Relaxed surfaces of CuAl2ITe3 (Cm)

Miller indices refer to the conventional cell with roughly a = 13.8 Å, b = 4.1 Å, c = 7.2 Å, beta = 100.0°. A slab's termination, or an adsorbate's site, needn't be the most stable one. Unless it was free, the lattice is the bulk crystal's, which may come from another functional.

A (010) slab (10 Al, 5 Cu, 5 I and 15 Te atoms), relaxed in r2SCAN+rVV10:
35
Lattice="7.3148 0 0 -2.2091 13.5551 0 0 0 22.5575" pbc="T T F"
Te 0.233 2.863 6.697
I 4.647 5.833 6.668
Te 2.552 9.453 6.725
Te -0.002 12.868 6.97
Cu 5.342 3.378 7.587
Al 2.689 7.068 7.608
Al 0.408 10.522 7.728
Al 1.085 3.274 9.019
Cu 3.583 10.148 9.025
I 3.745 12.772 9.097
Al 1.295 13.55 9.094
Te 3.63 2.598 9.178
Te 0.983 6.014 9.197
Te -1.275 9.207 9.167
Te -0.07 2.551 11.279
Cu 4.837 3.311 11.279
I 4.764 6.008 11.279
Al 2.348 6.854 11.279
Te 2.493 9.462 11.279
Al -0.063 10.192 11.279
Te -0.072 12.82 11.279
Te 3.63 2.598 13.38
Te 0.983 6.014 13.36
Te -1.275 9.207 13.391
Al 1.085 3.274 13.539
Cu 3.583 10.148 13.533
I 3.745 12.772 13.461
Al 1.295 13.55 13.464
Al 0.408 10.522 14.829
Al 2.689 7.068 14.95
Cu 5.342 3.378 14.971
Te -0.002 12.868 15.587
Te 2.552 9.453 15.832
Te 0.233 2.863 15.86
I 4.647 5.833 15.89

A (010) slab (16 Al, 8 Cu, 8 I and 24 Te atoms), relaxed in r2SCAN+rVV10 with the first 14 atoms held:
56
Lattice="7.3148 0 0 -2.2091 13.5551 0 0 0 28.7656" pbc="T T F"
Al 3.562 0.072 13.348
Te 3.683 2.655 13.348
Al 1.206 3.421 13.348
Te 1.042 6.051 13.348
Te -1.142 9.277 13.348
Cu 3.818 10.244 13.348
I 3.767 12.864 13.348
Te -0.037 2.499 15.417
Cu 4.922 3.466 15.417
I 4.872 6.086 15.417
Al 2.458 6.849 15.417
Te 2.579 9.433 15.417
Al 0.101 10.198 15.417
Te -0.062 12.828 15.417
Te 2.514 9.54 6.484
Te 0.256 2.943 6.654
I 4.884 6.121 6.925
Te -0.067 12.97 6.949
Cu 5.41 3.584 7.589
Al 0.435 10.607 7.614
Al 2.981 7.466 7.916
Cu 3.582 9.949 8.836
Al 1.179 3.401 8.931
Al 3.527 0.06 9.022
I 3.715 12.666 9.04
Te 3.709 2.661 9.128
Te -1.157 9.268 9.14
Te 1.157 6.135 9.195
Te -0.001 2.597 11.173
Cu 4.908 3.389 11.236
Te 2.612 9.458 11.184
Te -0.042 12.877 11.23
I 4.906 6.052 11.264
Al 2.482 6.843 11.318
Al 0.07 10.249 11.266
Al 3.586 0.065 17.447
Al 1.175 3.472 17.499
Te 1.063 6.1 17.536
Cu 3.804 10.166 17.53
I 3.801 12.829 17.502
Te 3.717 2.681 17.581
Te -1.105 9.374 17.592
Te -0.053 2.49 19.625
Te 2.604 9.439 19.638
Te 0.052 12.912 19.57
I 4.82 5.889 19.726
Al 2.422 6.838 19.743
Al 0.074 10.179 19.835
Cu 4.686 3.171 19.93
Al 4.086 0.689 20.85
Al 1.539 3.83 21.151
Cu 4.305 10.361 21.176
Te 1.037 6.192 21.817
I 3.779 12.899 21.841
Te -0.849 9.721 22.111
Te 3.619 2.763 22.281
